Relaxed point defects in ZrScMnAl3 (P-3m1)

Each is one defect in a periodic cell, named by the atoms that it adds and removes. Nearby atoms may have rearranged, and its site needn't be the most stable one. Unless it was free, the lattice is the bulk crystal's, which may come from another functional.

One Sc vacancy (Al24Mn8Sc7Zr8, net moment 0.6 μB), relaxed in r2SCAN:
47
Lattice="5.3572 0.0057 -8.512 0 -0.0115 17.0241 0 -9.2708 -8.5058" pbc="T T T"
Al 4.029 -5.417 -10.567
Zr 2.675 -7.736 -9.008
Mn 0 -9.265 -8.485
Mn 2.669 -4.628 -8.48
Al 1.367 -8.515 -6.398
Al 4.005 -8.491 -6.382
Al 2.702 -6.19 -6.394
Al 4.038 -3.845 -6.401
Sc 2.672 -1.534 -4.773
Mn 2.719 -4.614 -4.235
Sc 2.619 -7.687 -3.73
Al 1.328 -5.423 -2.055
Al 4.03 -5.432 -2.06
Al 2.672 -3.08 -2.083
Al 1.348 -0.779 -2.094
Al 4 -0.775 -2.098
Al 0 -7.719 -2.041
Zr 2.682 -7.741 -0.496
Zr 0 -3.128 -0.522
Mn 2.688 -4.633 0.032
Zr 2.681 -1.526 0.517
Zr 0 -6.169 0.554
Al 1.352 -8.497 2.13
Al 3.991 -8.521 2.114
Al 2.655 -6.196 2.118
Al 1.32 -3.851 2.111
Al 4.014 -3.835 2.114
Al 0 -1.569 2.1
Sc 2.685 -1.54 3.739
Sc 0 -6.193 3.756
Mn 2.638 -4.62 4.277
Mn 0 -0.037 4.261
Sc 2.738 -7.693 4.782
Sc 0 -3.096 4.806
Al 0 -7.723 6.442
Al 2.685 -3.086 6.43
Al 1.357 -0.78 6.414
Al 4.009 -0.785 6.418
Al 1.327 -5.438 6.452
Zr 0 -3.134 8.02
Mn 0 -0.025 8.53
Zr 2.676 -1.531 9.029
Zr 0 -6.191 9.173
Al 1.343 -3.841 10.626
Al 0 -1.568 10.635
Mn 0 -0.013 12.787
Sc 0 -3.175 13.28

One Zr vacancy (Al24Mn8Sc8Zr7, net moment 0.9 μB), relaxed in r2SCAN:
47
Lattice="5.3572 0.0057 -8.512 0 -0.0115 17.0241 0 -9.2708 -8.5058" pbc="T T T"
Al 4.035 -5.423 -10.663
Zr 2.633 -7.715 -9.037
Mn 2.725 -4.617 -8.539
Al 1.371 -8.533 -6.403
Al 4.008 -8.5 -6.427
Al 2.713 -6.198 -6.424
Al 4.039 -3.856 -6.411
Sc 0 -6.185 -4.969
Sc 2.68 -1.542 -4.794
Mn 0 -9.264 -4.275
Mn 2.66 -4.647 -4.296
Sc 2.677 -7.712 -3.748
Al 1.322 -5.428 -2.151
Al 4.025 -5.424 -2.152
Al 0 -7.721 -2.129
Al 2.677 -3.085 -2.135
Al 1.355 -0.785 -2.133
Al 4.007 -0.785 -2.125
Zr 2.724 -7.721 -0.525
Zr 0 -3.125 -0.533
Mn 2.633 -4.622 -0.027
Mn 0 -0.062 -0.023
Zr 0 -6.178 0.48
Zr 2.684 -1.534 0.493
Al 1.349 -8.506 2.085
Al 3.986 -8.539 2.109
Al 2.644 -6.204 2.088
Al 1.318 -3.862 2.101
Al 4.011 -3.837 2.091
Al 0 -1.576 2.103
Sc 0 -6.2 3.71
Sc 2.677 -1.548 3.718
Mn 2.697 -4.652 4.216
Sc 2.681 -7.718 4.764
Sc 0 -3.113 4.79
Al 0 -7.734 6.364
Al 1.332 -5.43 6.36
Al 2.68 -3.091 6.377
Al 1.35 -0.791 6.387
Al 4.002 -0.791 6.379
Zr 0 -3.18 8.006
Mn 0 -0.01 8.488
Zr 2.673 -1.539 9.005
Al 1.346 -3.843 10.603
Al 0 -1.57 10.588
Mn 0 -0.03 12.739
Sc 0 -3.131 13.259

One Mn vacancy (Al24Mn7Sc8Zr8, net moment 2.8 μB), relaxed in r2SCAN:
47
Lattice="5.3572 0.0057 -8.512 0 -0.0115 17.0241 0 -9.2708 -8.5058" pbc="T T T"
Al 4.028 -5.432 -10.621
Zr 2.696 -7.745 -9.044
Mn 2.686 -4.633 -8.509
Al 1.348 -8.49 -6.398
Al 3.998 -8.498 -6.403
Al 2.669 -6.198 -6.402
Al 4.028 -3.833 -6.397
Sc 0 -6.147 -4.805
Sc 2.645 -1.56 -4.784
Mn 2.679 -4.635 -4.253
Sc 2.713 -7.711 -3.722
Al 0 -7.725 -2.095
Al 1.33 -5.438 -2.109
Al 4.03 -5.421 -2.095
Al 2.688 -3.073 -2.104
Al 1.359 -0.773 -2.103
Al 4.009 -0.781 -2.107
Zr 2.661 -7.751 -0.532
Zr 0 -3.114 -0.543
Mn 0 -9.272 -0.009
Mn 2.671 -4.638 0.003
Mn 0 -0.004 0.015
Zr 0 -6.163 0.549
Zr 2.661 -1.525 0.538
Al 1.359 -8.504 2.109
Al 4.009 -8.495 2.114
Al 2.688 -6.204 2.11
Al 4.03 -3.856 2.102
Al 1.33 -3.839 2.115
Al 0 -1.551 2.101
Sc 0 -6.175 3.732
Sc 2.713 -1.566 3.728
Mn 2.679 -4.641 4.259
Sc 2.645 -7.716 4.79
Sc 0 -3.129 4.811
Al 0 -7.724 6.423
Al 1.327 -5.426 6.417
Al 2.669 -3.078 6.408
Al 1.348 -0.787 6.405
Al 3.998 -0.778 6.409
Zr 0 -3.113 7.994
Zr 0 -6.175 9.036
Zr 2.696 -1.531 9.05
Al 1.327 -3.862 10.614
Al 0 -1.564 10.607
Mn 0 -0.009 12.768
Sc 0 -3.113 13.298

One Al vacancy (Al23Mn8Sc8Zr8, net moment 0.1 μB), relaxed in r2SCAN:
47
Lattice="5.3572 0.0057 -8.512 0 -0.0115 17.0241 0 -9.2708 -8.5058" pbc="T T T"
Sc 5.296 -6.165 -13.301
Al 4.032 -5.408 -10.607
Zr 2.679 -7.744 -9.047
Mn 5.35 -9.252 -8.507
Mn 2.679 -4.716 -8.454
Al 1.368 -8.379 -6.423
Al 3.989 -8.379 -6.423
Al 4.037 -3.882 -6.409
Sc 2.679 -1.533 -4.8
Mn 0.017 -9.242 -4.266
Mn 5.34 -9.242 -4.266
Mn 2.679 -4.616 -4.274
Sc 2.679 -7.73 -3.713
Al 0.002 -7.71 -2.103
Al 5.355 -7.71 -2.103
Al 1.331 -5.415 -2.127
Al 4.026 -5.415 -2.127
Al 2.679 -3.062 -2.101
Al 1.347 -0.77 -2.116
Al 4.01 -0.77 -2.116
Zr 2.679 -7.75 -0.52
Zr 0.003 -3.11 -0.522
Zr 5.354 -3.11 -0.522
Mn 2.679 -4.635 -0.012
Zr 0.057 -6.155 0.5
Zr 5.3 -6.155 0.5
Zr 2.679 -1.498 0.517
Al 1.353 -8.488 2.102
Al 4.004 -8.488 2.102
Al 2.679 -6.183 2.104
Al 1.337 -3.833 2.1
Al 4.02 -3.833 2.1
Al 0.006 -1.543 2.095
Al 5.351 -1.543 2.095
Sc 0.061 -6.176 3.723
Sc 2.679 -1.516 3.717
Mn 2.679 -4.63 4.263
Sc 2.679 -7.732 4.792
Sc 0.001 -3.09 4.774
Al 1.326 -5.419 6.417
Al 2.679 -3.088 6.438
Al 1.35 -0.788 6.405
Al 4.007 -0.788 6.405
Mn 0.007 -9.263 8.517
Zr 2.679 -1.531 9.034
Al 1.32 -3.894 10.615
Sc -0.001 -3.096 13.286
